Relaxed structures from a DFT study of Al on Zn's site at the prismatic stacking fault on (11-20) in ZnO (P63mc)

They can include metastable forms and reference structures, such as a clean host or a free molecule. Learned potentials proposed many of the starting structures, and made any amorphous part.

A guest at one site (AlO120Zn119, charge +1), relaxed in r2SCAN:
240
Lattice="10.4233 0 0 0 11.2085 0 -2.6058 0 24.4823" pbc="T T T"
Zn -0.021 0.934 0.695
O 3.221 0.931 0.675
Zn 5.189 0.919 0.697
O 8.415 0.94 0.677
O 5.827 4.65 0.665
O 0.612 4.666 0.682
Zn 2.589 4.672 0.694
Zn 7.81 4.672 0.703
Zn -0.011 6.537 0.697
O 3.227 6.536 0.68
Zn 5.205 6.533 0.684
O 8.431 6.537 0.685
O 0.604 10.276 0.685
Zn 2.579 10.27 0.704
O 5.832 10.277 0.676
Zn 7.812 10.27 0.705
O 0.618 1.865 2.297
Zn 2.595 1.869 2.313
O 5.833 1.87 2.269
Zn 7.816 1.873 2.32
Zn -0.003 3.738 2.318
O 3.226 3.736 2.298
Zn 5.201 3.741 2.314
O 8.44 3.738 2.306
O 0.626 7.469 2.303
Zn 2.605 7.469 2.313
O 5.836 7.465 2.292
Zn 7.815 7.47 2.318
Zn -0.002 9.335 2.32
O 3.231 9.34 2.3
Zn 5.208 9.333 2.312
O 8.441 9.339 2.305
Zn 0.004 0.932 3.933
O 3.239 0.937 3.914
Zn 5.217 0.936 3.918
O 8.447 0.936 3.92
O 0.632 4.668 3.923
Zn 2.61 4.672 3.932
O 5.843 4.668 3.916
Zn 7.823 4.673 3.937
Zn 0.006 6.537 3.935
O 3.239 6.539 3.921
Zn 5.217 6.538 3.93
O 8.45 6.54 3.924
O 0.633 10.273 3.922
Zn 2.611 10.275 3.933
O 5.842 10.275 3.912
Zn 7.822 10.275 3.936
O 0.639 1.864 5.541
Zn 2.618 1.87 5.547
O 5.849 1.865 5.529
O 3.244 3.739 5.541
Zn 5.223 3.734 5.548
O 8.456 3.739 5.544
O 0.639 7.47 5.544
O 5.85 7.471 5.538
O 3.245 9.345 5.542
Zn 5.224 9.34 5.546
O 8.457 9.345 5.543
Zn 7.829 1.872 5.551
Zn 0.012 3.733 5.552
Zn 2.618 7.476 5.55
Zn 7.83 7.477 5.552
Zn 0.013 9.338 5.552
Zn 0.016 0.925 7.164
O 3.251 0.943 7.16
Zn 5.228 0.927 7.156
O 8.462 0.943 7.161
O 0.645 4.663 7.162
Zn 2.622 4.681 7.163
O 5.856 4.664 7.158
Zn 7.833 4.681 7.164
Zn 0.016 6.529 7.165
O 3.251 6.547 7.162
Zn 5.227 6.53 7.16
O 8.462 6.547 7.163
O 0.645 10.268 7.162
Zn 2.622 10.285 7.163
O 5.856 10.269 7.157
Zn 7.833 10.286 7.164
O 0.658 1.859 8.777
Zn 2.635 1.878 8.793
O 5.869 1.86 8.771
Zn 7.846 1.878 8.793
Zn 0.029 3.728 8.794
O 3.263 3.746 8.776
Zn 5.24 3.729 8.79
O 8.475 3.746 8.776
O 0.658 7.464 8.777
Zn 2.635 7.483 8.794
O 5.869 7.465 8.774
Zn 7.846 7.483 8.794
Zn 0.029 9.333 8.795
Zn 5.24 9.334 8.79
O 3.264 9.352 8.777
O 8.476 9.351 8.777
Zn 0.048 0.969 10.38
O 3.287 0.997 10.391
Zn 5.258 0.97 10.375
O 8.5 0.996 10.387
O 0.682 4.611 10.388
Zn 2.653 4.638 10.378
O 5.893 4.612 10.384
Zn 7.865 4.638 10.378
Zn 0.047 6.572 10.379
O 3.288 6.599 10.388
Zn 5.259 6.573 10.376
O 8.5 6.599 10.387
O 0.682 10.217 10.388
Zn 2.653 10.244 10.38
O 5.893 10.218 10.384
Zn 7.865 10.243 10.378
O 0.681 0.993 12.256
Zn 2.651 0.97 12.261
O 5.891 0.995 12.251
Zn 7.862 0.97 12.255
Zn 0.045 4.635 12.256
O 3.285 4.612 12.254
Zn 5.256 4.636 12.252
O 8.497 4.611 12.252
O 0.68 6.597 12.254
Zn 2.651 6.574 12.256
O 5.891 6.597 12.25
Zn 7.862 6.573 12.254
Zn 0.045 10.24 12.255
O 3.286 10.218 12.255
Zn 5.257 10.241 12.252
O 8.497 10.217 12.252
Zn 0.023 1.876 13.844
Zn 5.233 1.877 13.837
Zn 2.627 3.728 13.84
Zn 7.839 3.727 13.838
Zn 0.022 7.481 13.84
Zn 5.234 7.482 13.836
Zn 2.628 9.334 13.842
Zn 7.84 9.332 13.838
O 3.256 1.859 13.875
O 8.469 1.858 13.865
O 0.651 3.744 13.865
O 5.862 3.744 13.86
O 3.257 7.465 13.866
O 8.469 7.464 13.862
O 0.652 9.35 13.864
O 5.863 9.35 13.86
O 0.636 0.943 15.486
Zn 2.612 0.927 15.483
O 5.843 0.942 15.478
Zn 7.821 0.923 15.47
Zn 0.004 4.68 15.47
O 3.239 4.661 15.482
Zn 5.217 4.682 15.464
O 8.451 4.662 15.476
O 0.635 6.545 15.478
Zn 2.611 6.529 15.472
O 5.846 6.546 15.474
Zn 7.823 6.528 15.468
Zn 0.006 10.284 15.47
O 3.239 10.269 15.486
Zn 5.215 10.283 15.466
O 8.452 10.267 15.477
Zn -0.01 1.872 17.086
O 3.228 1.867 17.128
Zn 5.211 1.876 17.078
O 8.436 1.863 17.1
O 0.621 3.738 17.1
Zn 2.596 3.738 17.084
O 5.835 3.741 17.091
Zn 7.815 3.735 17.081
Zn 0 7.471 17.086
O 3.23 7.462 17.105
Zn 5.21 7.473 17.08
O 8.444 7.466 17.095
O 0.626 9.343 17.098
Zn 2.603 9.33 17.085
O 5.836 9.342 17.092
Zn 7.816 9.332 17.079
O 0.616 0.932 18.724
Zn 2.583 0.918 18.701
O 5.809 0.941 18.721
Zn 7.797 0.933 18.704
O 3.221 4.649 18.732
Zn -0.016 4.673 18.705
Zn 5.204 4.673 18.695
O 8.43 4.664 18.717
O 0.622 6.537 18.719
Zn 2.599 6.532 18.714
O 5.826 6.538 18.713
Zn 7.807 6.536 18.702
Zn -0.026 10.271 18.695
O 3.226 10.276 18.722
Zn 5.207 10.271 18.693
O 8.422 10.274 18.714
O -1.984 1.858 20.338
Zn -0.023 1.872 20.315
Zn 5.191 1.866 20.321
O 0.611 3.726 20.335
Zn 2.579 3.737 20.331
O 5.804 3.72 20.325
Zn 7.792 3.73 20.32
O -1.998 7.478 20.327
Zn -0.021 7.476 20.321
O 3.216 7.493 20.342
Zn 5.199 7.469 20.321
Zn 2.58 9.34 20.312
O 5.805 9.348 20.337
Zn 7.793 9.34 20.324
O 0.612 9.352 20.331
O 3.151 1.781 20.474
O 0.781 0.933 21.94
Al 2.576 0.931 21.94
O 5.8 0.934 21.94
Zn 7.776 0.932 21.941
O -2.009 4.663 21.94
Zn -0.034 4.678 21.94
O 3.218 4.66 21.94
Zn 5.2 4.674 21.94
O 0.606 6.538 21.941
Zn 2.581 6.531 21.94
O 5.821 6.536 21.94
Zn 7.801 6.538 21.941
O -1.985 10.288 21.94
Zn -0.024 10.268 21.941
Zn 5.189 10.276 21.94
O 3.15 10.444 21.94
O 3.151 1.781 23.407
O -1.984 1.859 23.542
O 0.611 3.726 23.546
Zn 2.579 3.738 23.549
O 3.216 7.493 23.538
O 5.805 9.348 23.543
Zn -0.023 1.872 23.566
Zn 5.191 1.866 23.559
O 5.804 3.72 23.555
Zn 7.792 3.73 23.561
O -1.998 7.478 23.554
Zn -0.021 7.475 23.561
Zn 5.199 7.469 23.559
Zn 2.58 9.341 23.569
Zn 7.793 9.341 23.557
O 0.612 9.352 23.55

A guest at one site (AlO120Zn119, charge +1), relaxed in r2SCAN:
240
Lattice="10.4233 0 0 0 11.2085 0 -2.6058 0 24.4823" pbc="T T T"
O 5.758 4.584 0.543
Zn -0.024 0.935 0.693
O 3.219 0.946 0.686
Zn 5.186 0.935 0.705
O 8.411 0.942 0.679
O 0.622 4.661 0.679
Zn 2.583 4.674 0.702
Zn 7.797 4.668 0.695
Zn -0.025 6.533 0.697
O 3.218 6.528 0.682
Zn 5.185 6.54 0.686
O 8.411 6.522 0.691
O 0.608 10.281 0.69
Zn 2.585 10.278 0.697
O 5.823 10.296 0.675
Zn 7.806 10.271 0.695
O 0.605 1.869 2.303
Zn 2.58 1.864 2.322
O 5.832 1.871 2.295
Zn 7.813 1.864 2.323
Zn -0.02 3.736 2.313
O 3.222 3.734 2.294
Zn 5.189 3.721 2.315
O 8.416 3.743 2.295
O 0.613 7.468 2.3
Zn 2.59 7.475 2.312
O 5.827 7.452 2.284
Zn 7.811 7.475 2.321
Zn -0.01 9.339 2.315
O 3.228 9.339 2.299
Zn 5.206 9.335 2.303
O 8.432 9.34 2.304
Zn -0.001 0.928 3.938
O 3.232 0.935 3.919
Zn 5.209 0.926 3.931
O 8.442 0.934 3.924
O 0.619 4.667 3.916
Zn 2.596 4.673 3.931
O 5.834 4.671 3.887
Zn 7.817 4.677 3.938
Zn -0.002 6.539 3.936
O 3.227 6.539 3.917
Zn 5.202 6.543 3.932
O 8.441 6.541 3.925
O 0.627 10.27 3.922
Zn 2.606 10.272 3.932
O 5.836 10.267 3.911
Zn 7.816 10.273 3.936
O 0.634 1.865 5.542
O 5.844 1.867 5.532
O 3.241 3.741 5.533
Zn 5.219 3.736 5.537
O 8.448 3.74 5.539
O 0.633 7.468 5.543
O 5.844 7.468 5.535
O 3.24 9.343 5.541
Zn 5.218 9.338 5.549
O 8.451 9.344 5.544
Zn 2.613 1.871 5.551
Zn 7.823 1.871 5.554
Zn 0.005 3.732 5.552
Zn 2.611 7.476 5.551
Zn 7.824 7.478 5.556
Zn 0.007 9.337 5.554
O 5.852 4.663 7.147
Zn 0.013 0.925 7.166
O 3.248 0.943 7.159
Zn 5.224 0.927 7.16
O 8.459 0.943 7.161
O 0.642 4.662 7.158
Zn 2.618 4.68 7.161
Zn 7.829 4.681 7.165
Zn 0.012 6.528 7.167
O 3.247 6.546 7.159
Zn 5.223 6.53 7.163
O 8.458 6.546 7.162
O 0.642 10.268 7.161
Zn 2.618 10.285 7.165
O 5.853 10.269 7.155
Zn 7.83 10.286 7.167
O 0.657 1.86 8.775
Zn 2.634 1.878 8.795
O 5.868 1.862 8.77
Zn 7.845 1.878 8.796
Zn 0.028 3.729 8.795
O 3.262 3.747 8.772
Zn 5.239 3.73 8.788
O 8.474 3.747 8.774
O 0.657 7.464 8.775
Zn 2.633 7.482 8.795
O 5.868 7.465 8.771
Zn 7.845 7.482 8.796
Zn 0.028 9.332 8.796
Zn 5.239 9.334 8.792
O 3.262 9.35 8.775
O 8.474 9.35 8.775
Zn 0.049 0.969 10.38
O 3.289 0.995 10.386
Zn 5.26 0.971 10.377
O 8.501 0.995 10.385
O 0.683 4.611 10.386
Zn 2.654 4.637 10.38
O 5.894 4.613 10.38
Zn 7.865 4.637 10.38
Zn 0.048 6.572 10.381
O 3.288 6.598 10.386
Zn 5.259 6.574 10.377
O 8.501 6.598 10.385
O 0.683 10.217 10.386
Zn 2.654 10.243 10.38
O 5.894 10.218 10.382
Zn 7.866 10.242 10.38
O 5.895 0.996 12.248
O 5.894 6.598 12.248
O 0.683 0.995 12.252
Zn 2.654 0.97 12.258
Zn 7.866 0.97 12.256
Zn 0.048 4.637 12.258
O 3.288 4.612 12.253
Zn 5.259 4.637 12.253
O 8.5 4.612 12.251
O 0.683 6.598 12.252
Zn 2.653 6.573 12.257
Zn 7.866 6.573 12.256
Zn 0.048 10.242 12.257
O 3.289 10.218 12.252
Zn 5.26 10.243 12.254
O 8.501 10.217 12.25
Zn 0.028 1.878 13.842
Zn 5.239 1.879 13.838
Zn 2.634 3.731 13.846
Zn 7.845 3.729 13.841
Zn 0.027 7.482 13.842
Zn 5.239 7.483 13.838
Zn 2.633 9.334 13.842
Zn 7.845 9.333 13.84
O 3.262 1.862 13.864
O 8.474 1.861 13.861
O 0.657 3.747 13.865
O 5.868 3.747 13.86
O 3.262 7.465 13.863
O 8.474 7.464 13.861
O 0.657 9.35 13.862
O 5.868 9.351 13.859
O 0.642 0.944 15.477
Zn 2.618 0.928 15.474
O 5.853 0.944 15.474
Zn 7.83 0.925 15.47
Zn 0.013 4.68 15.475
O 3.246 4.663 15.488
Zn 5.223 4.681 15.469
O 8.459 4.662 15.478
O 0.641 6.546 15.478
Zn 2.617 6.53 15.472
O 5.852 6.546 15.473
Zn 7.829 6.528 15.469
Zn 0.013 10.286 15.472
O 3.247 10.269 15.48
Zn 5.224 10.286 15.468
O 8.459 10.268 15.475
Zn 0.007 1.872 17.085
O 3.238 1.868 17.103
Zn 5.217 1.871 17.08
O 8.452 1.866 17.094
O 0.635 3.741 17.103
Zn 2.613 3.737 17.098
O 5.842 3.74 17.096
Zn 7.822 3.733 17.084
Zn 0.005 7.476 17.085
O 3.239 7.468 17.1
Zn 5.218 7.478 17.079
O 8.45 7.469 17.093
O 0.634 9.344 17.095
Zn 2.612 9.339 17.086
O 5.845 9.345 17.091
Zn 7.825 9.338 17.082
O 0.626 0.935 18.717
Zn 2.604 0.926 18.704
O 5.837 0.934 18.711
Zn 7.816 0.929 18.697
O -1.987 4.667 18.72
Zn -0.01 4.673 18.705
O 3.228 4.672 18.748
Zn 5.211 4.677 18.696
O 0.621 6.539 18.719
Zn 2.596 6.543 18.703
O 5.835 6.542 18.71
Zn 7.815 6.539 18.7
O -1.979 10.271 18.714
Zn 0 10.272 18.704
O 3.231 10.267 18.725
Zn 5.21 10.274 18.698
O -2.001 1.87 20.332
Zn -0.026 1.865 20.314
O 3.226 1.871 20.34
Zn 5.207 1.864 20.312
O 0.616 3.734 20.342
Zn 2.584 3.721 20.32
O 5.81 3.743 20.34
Zn 7.797 3.737 20.322
O -1.993 7.468 20.335
Zn -0.016 7.475 20.324
Zn 5.205 7.475 20.314
O 0.622 9.339 20.337
Zn 2.6 9.335 20.333
O 5.826 9.34 20.331
Zn 7.807 9.34 20.32
O 3.222 7.452 20.351
O 0.613 0.946 21.949
Zn 2.581 0.935 21.93
Zn 7.793 0.935 21.942
Zn -0.023 4.675 21.934
Zn 5.191 4.669 21.94
Zn 2.579 6.54 21.95
O 5.805 6.523 21.943
Zn 7.792 6.533 21.938
O -1.998 10.281 21.946
Zn -0.021 10.278 21.939
Zn 5.2 10.271 21.939
O 5.805 0.942 21.956
O -1.984 4.661 21.957
O 0.612 6.528 21.953
O 3.217 10.296 21.961
O 3.152 4.584 22.092
O -1.985 1.882 23.559
Zn -0.023 1.862 23.559
Zn 5.19 1.87 23.559
O 3.15 2.038 23.559
O 0.782 3.736 23.559
Al 2.576 3.734 23.559
O 5.8 3.736 23.559
Zn 7.777 3.735 23.559
O -2.009 7.466 23.559
Zn -0.034 7.48 23.559
O 3.219 7.463 23.559
Zn 5.201 7.477 23.559
O 0.606 9.341 23.559
Zn 2.581 9.333 23.559
O 5.822 9.338 23.559
Zn 7.801 9.34 23.559
